Relaxed crystal structures

Mn2SiO4 (I-42m), relaxed in r2SCAN+U:
{"group": "I-42m", "cell": {"a": 4.977, "c": 7.698}, "sites": [["Mn", "4d", 0, 0.5, 0.25], ["Si", "2a", 0, 0, 0], ["O", "8i", 0.1906, 0.1906, 0.1208]]}

MnB2O4 (C2), relaxed in r2SCAN+U:
{"group": "C2", "cell": {"a": 5.722, "b": 4.3, "c": 5.868, "beta": 78.84}, "sites": [["Mn", "2a", 0, 0, 0], ["B", "4c", 0.2612, 0.0338, 0.3846], ["O", "4c", 0.2722, 0.1424, 0.1698], ["O", "4c", 0.259, 0.7117, 0.4151]]}

Be2MnO3 (Cmc21), relaxed in r2SCAN+U:
{"group": "Cmc2_1", "cell": {"a": 8.848, "b": 5.06, "c": 4.577}, "sites": [["Mn", "4a", 0, 0.181, 0.5], ["Be", "8b", 0.1768, 0.3431, 0.0213], ["O", "8b", 0.2004, 0.3622, 0.3783], ["O", "4a", 0, 0.2321, 0.9599]]}

Be3MnO4 (P21), relaxed in r2SCAN+U:
{"group": "P2_1", "cell": {"a": 4.972, "b": 4.544, "c": 5.81, "beta": 90.14}, "sites": [["Mn", "2a", 0.0971, 0.5, 0.1363], ["Be", "2a", 0.5694, 0.5082, 0.8647], ["Be", "2a", 0.0809, 0.5089, 0.6154], ["Be", "2a", 0.5946, 0.4958, 0.3859], ["O", "2a", 0.1065, 0.9528, 0.1597], ["O", "2a", 0.5125, 0.8646, 0.8739], ["O", "2a", 0.1056, 0.864, 0.5832], ["O", "2a", 0.597, 0.869, 0.3777]]}

Be2MnO3 (Cc), relaxed in r2SCAN+U:
{"group": "Cc", "cell": {"a": 5.017, "b": 8.821, "c": 4.87, "beta": 107.15}, "sites": [["Mn", "4a", 0, 0.0832, 0], ["Be", "4a", 0.0014, 0.4147, -0.0174], ["Be", "4a", -0.0111, 0.7389, -0.0187], ["O", "4a", 0.424, 0.0776, 0.1217], ["O", "4a", 0.3354, 0.3828, 0.0772], ["O", "4a", 0.3431, 0.7774, 0.1131]]}

Be2MnO3 (Aea2), relaxed in r2SCAN+U:
{"group": "Aea2", "cell": {"a": 4.988, "b": 9.13, "c": 4.578}, "sites": [["Mn", "4a", 0, 0, 0.46], ["Be", "8b", 0.0844, 0.1802, -0.023], ["O", "8b", 0.1179, 0.2046, 0.3296], ["O", "4a", 0, 0, 0.924]]}
